Relaxed structures from a DFT study of these cases:
- bis(tert-butylimido)bis(dimethylamido)molybdenum adsorbed on a full inhibitor layer of bis(dimethylamino)dimethylsilane (bound by SiMe2(NMe2)2 → SiC6H17N2* + ½ H2; 2.0 per nm²) on bare Mo(110)
- the reaction [C6H17N2Si]* + Mo(NtBu)2(NMe2)2 → NMe2* + [C6H17N2Si]Mo(NtBu)2(NMe2)* (Mo(NtBu)2(NMe2)2 = bis(tert-butylimido)bis(dimethylamido)molybdenum) at a full inhibitor layer of bis(dimethylamino)dimethylsilane (bound by SiMe2(NMe2)2 → SiC6H17N2* + ½ H2; 2.0 per nm²) on bare Mo(110)
- the reaction Mo(NtBu)2(NMe2)2 → Mo(NtBu)2(NMe2)* + NMe2* (Mo(NtBu)2(NMe2)2 = bis(tert-butylimido)bis(dimethylamido)molybdenum) at a full inhibitor layer of bis(dimethylamino)dimethylsilane (bound by SiMe2(NMe2)2 → SiC6H17N2* + ½ H2; 2.0 per nm²) on bare Mo(110)
- the reaction Mo(NtBu)2(NMe2)2 → Mo(NtBu)(NMe2)2* + NtBu* (Mo(NtBu)2(NMe2)2 = bis(tert-butylimido)bis(dimethylamido)molybdenum) at a full inhibitor layer of bis(dimethylamino)dimethylsilane (bound by SiMe2(NMe2)2 → SiC6H17N2* + ½ H2; 2.0 per nm²) on bare Mo(110)
- bis(tert-butylimido)bis(dimethylamido)molybdenum adsorbed on a full inhibitor layer of bis(dimethylamino)dimethylsilane (bound by SiMe2(NMe2)2 → SiC6H17N2* + ½ H2; 2.0 per nm²), less one molecule per cell, on bare Mo(110)
- the reaction Mo(NtBu)2(NMe2)2 → Mo(NtBu)(NMe2)2* + NtBu* (Mo(NtBu)2(NMe2)2 = bis(tert-butylimido)bis(dimethylamido)molybdenum) at a full inhibitor layer of bis(dimethylamino)dimethylsilane (bound by SiMe2(NMe2)2 → SiC6H17N2* + ½ H2; 2.0 per nm²), less one molecule per cell, on bare Mo(110)

They can include metastable forms and reference structures, such as a clean host or a free molecule. Learned potentials proposed many of the starting structures, and made any amorphous part.

A slab (C18H51Mo88N6Si3), relaxed in r2SCAN+rVV10 with the first 44 atoms held:
166
Lattice="12.9631 0 0 -6.1003 11.8623 0 0 0 27.5" pbc="T T F"
Mo 6.482 0 6
Mo 9.15 0.539 6
Mo 11.819 1.078 6
Mo 1.525 1.618 6
Mo 4.194 2.157 6
Mo 6.863 2.696 6
Mo 9.532 3.235 6
Mo -0.762 3.774 6
Mo 1.906 4.314 6
Mo 4.575 4.853 6
Mo 7.244 5.392 6
Mo -3.05 5.931 6
Mo -0.381 6.47 6
Mo 2.288 7.01 6
Mo 4.957 7.549 6
Mo 7.625 8.088 6
Mo -2.669 8.627 6
Mo 0 9.166 6
Mo 2.669 9.706 6
Mo 5.338 10.245 6
Mo -4.957 10.784 6
Mo -2.288 11.323 6
Mo 0 0 8.223
Mo 2.669 0.539 8.223
Mo 5.338 1.078 8.223
Mo 8.007 1.618 8.223
Mo 10.676 2.157 8.223
Mo 0.381 2.696 8.223
Mo 3.05 3.235 8.223
Mo 5.719 3.774 8.223
Mo 8.388 4.314 8.223
Mo -1.906 4.853 8.223
Mo 0.763 5.392 8.223
Mo 3.431 5.931 8.223
Mo 6.1 6.47 8.223
Mo 8.769 7.01 8.223
Mo -1.525 7.549 8.223
Mo 1.144 8.088 8.223
Mo 3.813 8.627 8.223
Mo 6.482 9.166 8.223
Mo -3.813 9.706 8.223
Mo -1.144 10.245 8.223
Mo 1.525 10.784 8.223
Mo 4.194 11.323 8.223
Mo 4.214 2.138 10.415
Mo 6.864 2.704 10.441
Mo -0.392 6.468 10.437
Mo -4.976 10.789 10.433
Mo -2.297 11.311 10.448
Mo 6.485 0.008 10.452
Mo 9.14 0.529 10.472
Mo 11.826 1.089 10.483
Mo 1.536 1.624 10.484
Mo 9.522 3.223 10.466
Mo -0.76 3.777 10.469
Mo 1.902 4.293 10.469
Mo 4.573 4.842 10.468
Mo 7.262 5.409 10.46
Mo -3.034 5.94 10.456
Mo 2.276 6.995 10.461
Mo 4.941 7.549 10.463
Mo 7.629 8.094 10.468
Mo -2.68 8.615 10.47
Mo 0.001 9.167 10.467
Mo 2.666 9.712 10.464
Mo 5.344 10.247 10.452
Mo 5.339 1.115 12.537
Mo 8.405 4.357 12.541
Mo 2.685 0.563 12.558
Mo 10.682 2.163 12.583
Mo 3.044 3.261 12.613
Mo 5.722 3.792 12.586
Mo -1.905 4.837 12.603
Mo 0.804 5.312 12.567
Mo 6.079 6.457 12.573
Mo -1.507 7.52 12.624
Mo 1.152 8.064 12.571
Mo 3.795 8.579 12.562
Mo 6.482 9.174 12.595
Mo -3.785 9.713 12.594
Mo -1.156 10.31 12.61
Mo 4.172 11.337 12.636
Mo 6.848 11.852 12.571
Mo 7.98 1.631 12.725
Mo 3.477 5.937 12.672
Mo 8.715 7.046 12.743
Mo 1.545 10.778 12.676
Mo 0.356 2.607 12.808
C 2.42 4.653 14.364
H 1.369 5.104 14.515
C -2.746 10.078 14.57
C 2.77 10.819 14.599
H -1.632 10.25 14.654
H 3.855 11.15 14.669
H 3.098 5.452 14.779
H 9.66 3.25 15.028
H -2.257 5.557 14.981
N -1.456 7.518 15.013
H 7.599 9.494 14.957
H 2.812 9.799 15.016
H 1.665 0.547 15.14
H 10.263 1.582 15.106
N 8.171 1.755 15.124
H 0.645 7.566 15.1
N 8.56 7.583 15.128
H 6.502 8.088 15.059
H -3.137 10.924 15.149
H 3.963 1.609 15.17
H -0.513 5.695 15.235
H -0.093 0.519 15.326
N 0.754 2.453 15.305
H 7.341 3.682 15.303
H -0.111 9.153 15.257
H 6.176 2.368 15.401
C 7.442 8.517 15.436
C 9.495 2.268 15.491
C -1.476 6.134 15.493
C -0.206 8.109 15.542
Si -2.885 8.486 15.479
H -0.461 11.723 15.45
C 0.829 1.022 15.65
C 7.174 2.675 15.7
Si 2.281 3.367 15.704
H 8.946 5.558 15.675
H 7.26 6.043 15.7
Si 8.069 0.072 15.831
H -1.267 2.479 15.829
H -0.488 4.051 15.92
C 8.276 6.372 15.933
C 3.63 2.134 16.069
C -0.358 2.994 16.107
C 0.194 11.657 16.321
H 1.696 6.115 16.416
H 4.477 2.682 16.486
H 7.336 8.667 16.52
H 4.628 11.049 16.5
H 9.616 2.35 16.582
H -1.626 6.066 16.582
H -0.145 8.005 16.635
H 0.936 0.872 16.737
H 3.32 1.389 16.806
H 7.244 2.711 16.799
H 0.085 10.67 16.773
H 5.95 0.532 17.048
H 8.343 6.584 17.009
H -0.186 2.847 17.182
N 2.114 4.218 17.212
C -2.815 8.718 17.347
N 2.862 11.851 17.324
C 1.639 5.574 17.359
C 4.273 11.537 17.408
H 10.991 0.574 17.573
H -1.978 9.373 17.601
H 0.597 5.614 17.718
H -3.721 9.207 17.712
H -2.694 7.788 17.909
H 2.253 6.118 18.089
H 4.463 10.857 18.248
H 2.515 2.525 18.401
H 7.427 0.779 18.531
C 2.159 3.549 18.497
C 8.495 0.569 18.567
H 9.016 1.512 18.805
H 1.168 3.517 18.977
H 2.833 4.075 19.187
H 2.574 11.746 19.406

A slab (C30H81Mo89N10Si3, net moment 0.8 μB), relaxed in r2SCAN+rVV10 with the first 44 atoms held:
213
Lattice="12.9631 0 0 -6.1003 11.8623 0 0 0 32.5" pbc="T T F"
Mo 6.482 0 6
Mo 9.15 0.539 6
Mo 11.819 1.078 6
Mo 1.525 1.618 6
Mo 4.194 2.157 6
Mo 6.863 2.696 6
Mo 9.532 3.235 6
Mo -0.762 3.774 6
Mo 1.906 4.314 6
Mo 4.575 4.853 6
Mo 7.244 5.392 6
Mo -3.05 5.931 6
Mo -0.381 6.47 6
Mo 2.288 7.01 6
Mo 4.957 7.549 6
Mo 7.625 8.088 6
Mo -2.669 8.627 6
Mo 0 9.166 6
Mo 2.669 9.706 6
Mo 5.338 10.245 6
Mo -4.957 10.784 6
Mo -2.288 11.323 6
Mo 0 0 8.223
Mo 2.669 0.539 8.223
Mo 5.338 1.078 8.223
Mo 8.007 1.618 8.223
Mo 10.676 2.157 8.223
Mo 0.381 2.696 8.223
Mo 3.05 3.235 8.223
Mo 5.719 3.774 8.223
Mo 8.388 4.314 8.223
Mo -1.906 4.853 8.223
Mo 0.763 5.392 8.223
Mo 3.431 5.931 8.223
Mo 6.1 6.47 8.223
Mo 8.769 7.01 8.223
Mo -1.525 7.549 8.223
Mo 1.144 8.088 8.223
Mo 3.813 8.627 8.223
Mo 6.482 9.166 8.223
Mo -3.813 9.706 8.223
Mo -1.144 10.245 8.223
Mo 1.525 10.784 8.223
Mo 4.194 11.323 8.223
Mo 6.485 0.008 10.445
Mo 4.212 2.141 10.404
Mo 6.861 2.709 10.448
Mo -0.395 6.47 10.423
Mo 5.347 10.252 10.444
Mo -4.974 10.791 10.434
Mo -2.296 11.314 10.445
Mo 9.134 0.531 10.476
Mo 11.821 1.086 10.485
Mo 1.535 1.622 10.48
Mo 9.519 3.223 10.47
Mo -0.762 3.774 10.46
Mo 1.909 4.301 10.466
Mo 4.579 4.86 10.495
Mo 7.272 5.412 10.464
Mo -3.036 5.94 10.46
Mo 2.266 6.99 10.456
Mo 4.935 7.528 10.487
Mo 7.622 8.083 10.478
Mo -2.684 8.622 10.469
Mo 0.003 9.166 10.46
Mo 2.675 9.708 10.463
Mo 2.695 0.566 12.547
Mo 5.34 1.106 12.537
Mo 0.799 5.306 12.544
Mo 3.782 8.615 12.52
Mo 10.668 2.163 12.585
Mo 3.032 3.265 12.615
Mo 5.731 3.763 12.556
Mo 8.409 4.365 12.551
Mo -1.905 4.838 12.59
Mo -1.48 7.512 12.61
Mo 1.145 8.058 12.559
Mo 6.492 9.195 12.577
Mo -3.765 9.719 12.604
Mo -1.144 10.312 12.597
Mo 4.167 11.338 12.642
Mo 6.844 11.84 12.578
Mo 7.971 1.622 12.729
Mo 6.068 6.508 12.702
Mo 8.721 7.044 12.745
Mo 1.539 10.782 12.675
Mo 0.353 2.596 12.777
Mo 3.473 5.907 12.788
C 2.23 4.543 14.399
H 1.121 4.835 14.479
N 4.839 6.302 14.545
C -2.647 10.098 14.564
H -1.536 10.303 14.629
C 2.737 10.794 14.614
H 3.839 11.067 14.676
H 2.739 5.426 14.832
H 5.226 4.25 14.896
H 4.431 8.371 14.851
H 9.677 3.192 15.009
H -2.136 5.571 14.971
N -1.333 7.533 14.983
H 0.772 7.55 15.038
H 6.693 8.205 14.969
H 2.73 9.77 15.018
H 1.541 0.403 15.106
H 10.245 1.507 15.059
H 3.96 1.593 15.107
N 8.169 1.719 15.145
N 8.715 7.629 15.102
H 7.817 9.575 15.064
H -3.043 10.942 15.143
H 12.739 0.409 15.238
H 0.034 9.156 15.182
N 0.664 2.324 15.269
H -0.4 5.707 15.256
H 7.403 3.658 15.363
C 4.43 7.419 15.403
C 7.612 8.568 15.442
C 9.507 2.211 15.472
H 6.198 2.373 15.487
C 5.048 5.176 15.452
C -1.363 6.156 15.484
C -0.069 8.115 15.483
Si -2.742 8.513 15.486
H -0.465 11.761 15.52
C 0.699 0.89 15.598
H 9.122 5.598 15.625
H 7.437 6.055 15.561
Si 2.174 3.222 15.711
H 11.615 2.353 15.788
C 7.213 2.655 15.756
H -0.598 3.937 15.813
H 3.422 7.253 15.817
Si 8.072 0.046 15.865
C 8.424 6.394 15.864
C 3.551 2.002 16.036
C -0.452 2.89 16.049
H 4.172 5.002 16.094
H 5.886 5.35 16.139
H 5.113 7.546 16.258
C 0.202 11.645 16.376
H 7.448 8.609 16.533
H 4.651 11.019 16.497
H 9.665 2.289 16.558
H 4.352 2.512 16.575
H 1.407 5.89 16.616
H -1.531 6.11 16.57
H 0.009 8.027 16.577
H 0.766 0.72 16.684
H 3.216 1.167 16.656
H 0.076 10.644 16.79
H 7.315 2.684 16.854
H 8.422 6.583 16.949
H 5.985 0.496 17.139
H -0.289 2.783 17.129
N 1.99 3.985 17.275
N 2.889 11.818 17.346
C -2.664 8.706 17.35
C 4.307 11.524 17.401
H 11.017 0.572 17.534
C 1.342 5.258 17.501
H -1.871 9.407 17.628
H -3.605 9.106 17.738
H 0.279 5.15 17.771
H -2.492 7.768 17.885
H 9.101 4.141 18.311
H 4.075 5.316 18.256
H -2.628 5.406 18.265
H 1.828 5.79 18.329
H 3.384 7.733 18.273
H 4.53 10.866 18.252
H 2.518 2.253 18.354
C 2.005 3.202 18.498
C 8.551 0.546 18.597
H 7.481 0.75 18.588
H -4.265 11.117 18.577
H 9.075 1.492 18.814
H 0.989 2.982 18.864
C 9.861 4.658 18.902
H -5.919 11.634 18.951
H 5.59 4.876 19.067
C 4.719 5.53 19.117
N 5.128 6.923 19.131
H 10.62 3.934 19.214
C 3.986 7.815 19.188
H 2.521 3.746 19.299
Mo 7.003 7.474 19.327
H 4.315 8.848 19.292
C -4.94 11.414 19.383
H 2.656 11.73 19.436
N 8.181 6.207 19.66
H 1.551 0.461 19.847
N 7.318 9.144 19.801
H 4.153 5.286 20.028
H 3.335 7.566 20.038
C 9.221 5.33 20.125
H -3.019 9.612 20.194
H -2.258 6.9 20.277
C -5.059 10.298 20.428
H 7.839 3.693 20.464
C -2.685 6.116 20.904
C 8.588 4.26 21.022
C -3.677 9.957 20.993
H -1.881 5.457 21.242
H 5.985 10.999 21.155
H 9.348 3.566 21.39
H -3.225 10.83 21.47
C 6.971 10.754 21.557
H -3.763 9.158 21.731
H -3.139 6.59 21.776
H 8.098 4.728 21.877
H -5.587 11.638 22.055
H 6.854 9.958 22.293

A slab (C30H81Mo89N10Si3), relaxed in r2SCAN+rVV10 with the first 44 atoms held:
213
Lattice="12.9631 0 0 -6.1003 11.8623 0 0 0 32.5" pbc="T T F"
Mo 6.482 0 6
Mo 9.15 0.539 6
Mo 11.819 1.078 6
Mo 1.525 1.618 6
Mo 4.194 2.157 6
Mo 6.863 2.696 6
Mo 9.532 3.235 6
Mo -0.762 3.774 6
Mo 1.906 4.314 6
Mo 4.575 4.853 6
Mo 7.244 5.392 6
Mo -3.05 5.931 6
Mo -0.381 6.47 6
Mo 2.288 7.01 6
Mo 4.957 7.549 6
Mo 7.625 8.088 6
Mo -2.669 8.627 6
Mo 0 9.166 6
Mo 2.669 9.706 6
Mo 5.338 10.245 6
Mo -4.957 10.784 6
Mo -2.288 11.323 6
Mo 0 0 8.223
Mo 2.669 0.539 8.223
Mo 5.338 1.078 8.223
Mo 8.007 1.618 8.223
Mo 10.676 2.157 8.223
Mo 0.381 2.696 8.223
Mo 3.05 3.235 8.223
Mo 5.719 3.774 8.223
Mo 8.388 4.314 8.223
Mo -1.906 4.853 8.223
Mo 0.763 5.392 8.223
Mo 3.431 5.931 8.223
Mo 6.1 6.47 8.223
Mo 8.769 7.01 8.223
Mo -1.525 7.549 8.223
Mo 1.144 8.088 8.223
Mo 3.813 8.627 8.223
Mo 6.482 9.166 8.223
Mo -3.813 9.706 8.223
Mo -1.144 10.245 8.223
Mo 1.525 10.784 8.223
Mo 4.194 11.323 8.223
Mo 6.488 0.015 10.441
Mo 1.526 1.619 10.447
Mo 6.862 2.704 10.434
Mo 5.359 10.229 10.434
Mo 9.167 0.542 10.475
Mo 11.812 1.071 10.468
Mo 4.172 2.133 10.465
Mo 9.523 3.23 10.467
Mo -0.782 3.758 10.456
Mo 1.92 4.327 10.47
Mo 4.583 4.856 10.465
Mo 7.27 5.411 10.465
Mo -3.035 5.947 10.501
Mo -0.385 6.46 10.45
Mo 2.28 7.003 10.455
Mo 4.938 7.529 10.478
Mo 7.623 8.077 10.478
Mo -2.682 8.616 10.466
Mo -0.018 9.146 10.46
Mo 2.674 9.711 10.458
Mo -4.945 10.826 10.455
Mo -2.289 11.321 10.455
Mo 5.691 3.787 12.527
Mo 0.791 5.383 12.54
Mo 6.504 9.185 12.55
Mo -3.795 9.707 12.546
Mo 0.02 0.011 12.556
Mo 5.329 1.063 12.559
Mo 7.978 1.66 12.612
Mo 0.383 2.703 12.555
Mo 3.059 3.264 12.589
Mo 8.396 4.332 12.602
Mo -1.925 4.8 12.582
Mo 6.07 6.473 12.643
Mo 1.17 8.049 12.571
Mo 3.845 8.575 12.575
Mo -1.05 10.275 12.57
Mo 1.538 10.719 12.611
Mo 4.14 11.311 12.607
Mo 10.714 2.121 12.724
Mo 3.426 5.915 12.781
Mo 8.696 6.973 12.755
Mo -1.503 7.514 12.75
Mo 2.698 0.595 12.874
C -2.279 9.336 14.271
H -3.153 10.041 14.455
H -1.412 9.97 14.605
C 2.916 10.999 14.561
H 5.522 6.48 14.75
H 1.848 10.65 14.683
C 4.411 6.708 14.785
H 4.389 7.825 14.833
H -0.298 0.606 14.858
N 2.807 0.727 14.937
H 8.817 3.628 14.913
H -2.027 5.001 14.938
H 5.296 11.244 14.909
H 5.753 1.753 15
N 7.855 1.77 15.004
H 3.465 10.18 15.023
H 7.054 3.699 15.117
H 4.341 4.023 15.117
N -1.216 6.933 15.106
H 0.879 7.072 15.079
N 10.747 1.412 15.163
H 1.099 1.913 15.232
H -0.279 5.065 15.165
N 8.804 7.402 15.226
H 7.977 9.371 15.204
H 6.508 0.183 15.339
H 1.987 4.824 15.315
H -1.482 11.608 15.321
C 11.729 0.323 15.351
C 7.961 3.165 15.423
H 6.807 8.068 15.356
H 0.064 8.603 15.423
Si 9.166 0.685 15.511
C 6.585 1.252 15.525
C -1.221 5.529 15.47
Si -2.53 8.033 15.505
C 0.032 7.529 15.614
H -0.841 2.903 15.703
H 9.287 5.417 15.705
H 7.572 5.782 15.668
C 7.801 8.399 15.671
H 2.488 8.452 15.741
C 3.743 0.106 15.848
C 1.756 1.241 15.787
C 11.162 2.513 16.047
H 10.437 3.319 16.021
C 8.547 6.162 15.965
H 3.663 2.738 16.108
H 1.164 0.414 16.207
C 4.185 3.688 16.161
H 11.939 0.155 16.419
C 1.993 4.721 16.413
H -2.819 11.12 16.381
H 8.085 3.272 16.515
H 4.067 0.807 16.636
H 6.477 1.451 16.603
H -1.36 5.376 16.555
Si 4.183 6.327 16.628
H 2.161 1.772 16.662
H 5.147 3.545 16.651
H 1.468 3.797 16.667
H 0.146 7.348 16.693
H 7.811 8.51 16.765
C 2.664 8.656 16.797
N 3.384 4.688 16.922
H 1.482 5.572 16.861
H 3.313 9.537 16.879
H 11.266 2.171 17.085
H 8.555 6.326 17.053
H 6.381 5.299 17.242
C -2.375 8.484 17.326
H 1.705 8.929 17.26
C 9.049 0.508 17.385
N 3.257 7.521 17.465
H -1.469 9.069 17.502
C 5.762 6.121 17.597
H 6.353 7.036 17.551
H -3.216 9.08 17.684
H 2.08 11.77 17.667
H 9.933 0 17.783
H 8.967 1.47 17.9
H -2.314 7.588 17.952
H 0.11 1.286 18.112
H -3.96 11.671 18.235
H 5.54 5.907 18.642
H 7.267 3.249 18.653
H 0.555 4.965 18.838
C 3.528 7.869 18.849
H 4.192 8.747 18.916
Mo 3.243 3.848 18.985
H 5.732 1.262 19.077
N 2.303 2.372 19.146
C 0.114 1.351 19.2
C -3.922 11.8 19.317
H 3.98 7.047 19.395
H 2.593 8.129 19.361
H -0.349 2.297 19.492
H 12.478 0.529 19.601
H -2.879 11.748 19.631
C 1.556 1.28 19.716
C 7.254 3.477 19.721
N 4.855 3.721 19.688
H 0.626 6.494 19.729
H 7.381 4.554 19.841
C 0.86 5.419 19.782
H -4.47 10.977 19.785
N 2.271 5.214 20.029
C 5.765 1.505 20.142
H 8.096 2.966 20.195
C 5.929 3.014 20.338
H 6.597 0.964 20.6
H 4.832 1.169 20.595
H 0.242 4.983 20.581
C 1.57 1.431 21.242
C 2.656 5.701 21.336
H 2.385 6.76 21.447
H 1.146 2.396 21.527
H 3.731 5.598 21.475
H 2.594 1.384 21.617
H 0.987 0.635 21.712
C 5.9 3.355 21.832
H 6.027 4.429 21.981
H 2.147 5.147 22.14
H 4.944 3.056 22.267
H 6.703 2.835 22.359

A slab (C30H81Mo89N10Si3), relaxed in r2SCAN+rVV10 with the first 44 atoms held:
213
Lattice="12.9631 0 0 -6.1003 11.8623 0 0 0 32.5" pbc="T T F"
Mo 6.482 0 6
Mo 9.15 0.539 6
Mo 11.819 1.078 6
Mo 1.525 1.618 6
Mo 4.194 2.157 6
Mo 6.863 2.696 6
Mo 9.532 3.235 6
Mo -0.762 3.774 6
Mo 1.906 4.314 6
Mo 4.575 4.853 6
Mo 7.244 5.392 6
Mo -3.05 5.931 6
Mo -0.381 6.47 6
Mo 2.288 7.01 6
Mo 4.957 7.549 6
Mo 7.625 8.088 6
Mo -2.669 8.627 6
Mo 0 9.166 6
Mo 2.669 9.706 6
Mo 5.338 10.245 6
Mo -4.957 10.784 6
Mo -2.288 11.323 6
Mo 0 0 8.223
Mo 2.669 0.539 8.223
Mo 5.338 1.078 8.223
Mo 8.007 1.618 8.223
Mo 10.676 2.157 8.223
Mo 0.381 2.696 8.223
Mo 3.05 3.235 8.223
Mo 5.719 3.774 8.223
Mo 8.388 4.314 8.223
Mo -1.906 4.853 8.223
Mo 0.763 5.392 8.223
Mo 3.431 5.931 8.223
Mo 6.1 6.47 8.223
Mo 8.769 7.01 8.223
Mo -1.525 7.549 8.223
Mo 1.144 8.088 8.223
Mo 3.813 8.627 8.223
Mo 6.482 9.166 8.223
Mo -3.813 9.706 8.223
Mo -1.144 10.245 8.223
Mo 1.525 10.784 8.223
Mo 4.194 11.323 8.223
Mo 6.863 2.707 10.436
Mo -0.376 6.467 10.438
Mo 5.347 10.22 10.434
Mo -4.971 10.796 10.43
Mo -2.286 11.305 10.449
Mo 6.486 0.007 10.458
Mo 9.16 0.541 10.478
Mo 11.803 1.069 10.458
Mo 1.54 1.622 10.461
Mo 4.186 2.152 10.467
Mo 9.524 3.231 10.471
Mo -0.779 3.765 10.453
Mo 1.924 4.332 10.478
Mo 4.568 4.854 10.483
Mo 7.269 5.411 10.464
Mo -3.04 5.937 10.469
Mo 2.29 7.006 10.468
Mo 4.938 7.534 10.478
Mo 7.63 8.083 10.476
Mo -2.679 8.623 10.47
Mo 0.002 9.162 10.456
Mo 2.67 9.717 10.464
Mo 5.366 1.083 12.549
Mo 0.355 2.722 12.534
Mo 5.685 3.791 12.546
Mo 6.831 11.828 12.545
Mo 2.565 0.597 12.634
Mo 7.99 1.667 12.618
Mo 8.417 4.352 12.594
Mo -1.925 4.836 12.577
Mo 0.823 5.379 12.553
Mo 6.075 6.47 12.62
Mo -1.493 7.498 12.609
Mo 1.149 8.072 12.576
Mo 3.845 8.557 12.599
Mo 6.503 9.206 12.558
Mo -3.755 9.737 12.61
Mo -1.151 10.319 12.612
Mo 1.541 10.717 12.643
Mo 4.126 11.32 12.63
Mo 10.725 2.114 12.711
Mo 3.15 3.216 12.737
Mo 8.718 7.063 12.731
Mo 3.401 5.9 12.815
N 2.654 1.865 14.457
H 0.553 2.234 14.553
C -2.642 10.036 14.588
C 2.999 11.076 14.62
H 5.468 6.627 14.692
C 4.366 6.906 14.738
H 4.391 8.037 14.68
H -1.568 10.374 14.689
H 1.901 10.818 14.721
H 8.922 3.753 14.799
H 4.318 0.683 14.927
H -2.089 5.443 14.906
H -0.199 0.53 14.987
N 7.978 1.882 15.008
N -1.359 7.427 14.978
H 0.731 7.555 15.006
H 7.759 9.535 14.992
H 5.923 2.008 15.067
H 7.156 3.805 15.071
N 8.698 7.629 15.126
H 3.483 10.235 15.123
H -3.174 10.826 15.125
N 10.873 1.519 15.222
C 1.476 2.34 15.162
H -0.352 5.6 15.172
H 6.656 8.172 15.216
H -0.08 9.111 15.252
H 5.332 11.318 15.337
H 6.525 0.371 15.382
C 3.61 1.347 15.431
C 8.086 3.297 15.358
C -1.324 6.031 15.43
Si 9.279 0.795 15.531
H 1.543 3.384 15.471
C -0.129 8.049 15.49
Si -2.729 8.449 15.479
C 7.626 8.578 15.51
C 11.839 0.441 15.566
C 6.7 1.431 15.576
H 3.561 4.21 15.565
H 9.225 5.647 15.58
H 7.511 5.985 15.606
H 1.743 5.779 15.749
H -0.777 3.082 15.783
H 10.495 3.509 15.83
H 4.186 2.113 15.946
C 8.489 6.382 15.873
C 11.195 2.708 16.034
H 1.261 1.725 16.052
H 2.125 8.59 16.07
H 3.091 0.752 16.2
H 8.253 3.459 16.436
H -1.482 5.937 16.519
H 12.1 0.483 16.634
Si 4.272 6.832 16.639
H -0.048 7.907 16.575
H 7.615 8.76 16.596
H 6.644 1.631 16.657
C 3.667 4.191 16.663
C 1.786 5.66 16.841
H 4.714 4.026 16.917
H 8.539 6.538 16.96
H 2.562 9.998 17.017
H 11.168 2.474 17.104
H 3.078 3.371 17.076
H 1.186 4.796 17.134
C 2.473 8.912 17.051
H 6.291 5.469 17.191
N 3.192 5.462 17.261
H 1.38 6.545 17.326
C 9.13 0.715 17.418
N 3.747 8.303 17.355
C -2.605 8.637 17.355
H 6.578 7.176 17.483
C 5.835 6.389 17.553
H -1.752 9.275 17.602
H 8.238 0.171 17.736
H 1.708 8.67 17.807
H -3.491 9.128 17.763
H 9.992 0.217 17.868
H 9.069 1.717 17.854
H -2.477 7.692 17.891
H 4.785 9.981 18.089
H 0.248 2.463 18.337
C 4.428 8.998 18.428
H 5.097 1.842 18.554
H 6.988 3.532 18.555
H 5.606 6.236 18.61
H -0.721 3.854 18.847
H 5.282 8.437 18.8
C -0.262 2.922 19.186
H 3.752 9.167 19.275
Mo 3.203 4.977 19.419
H -1.053 2.247 19.523
C 5.19 1.784 19.641
C 7.021 3.496 19.647
N 1.74 4.089 19.807
N 4.71 4.161 19.814
H 1.174 7.075 19.768
H 5.916 1.004 19.886
H 1.863 1.39 19.919
H 7.76 2.748 19.944
H 7.342 4.474 20.011
H 4.22 1.506 20.053
C 5.64 3.135 20.208
C 0.737 3.195 20.314
N 3.145 6.703 20.398
H 1.988 8.458 20.516
C 1.868 7.365 20.559
C 1.375 1.879 20.765
H 0.619 1.202 21.17
H -0.43 4.808 21.171
H 5.049 6.623 21.26
C 4.082 7.093 21.429
H 4.217 8.184 21.43
H 2.126 2.069 21.534
C 0.03 3.873 21.494
H 1.402 7.119 21.526
C 5.692 3.076 21.738
H -0.746 3.222 21.902
H 6.399 2.31 22.067
H 4.705 2.839 22.137
H 6.006 4.038 22.145
H 0.751 4.097 22.282
H 3.727 6.807 22.432
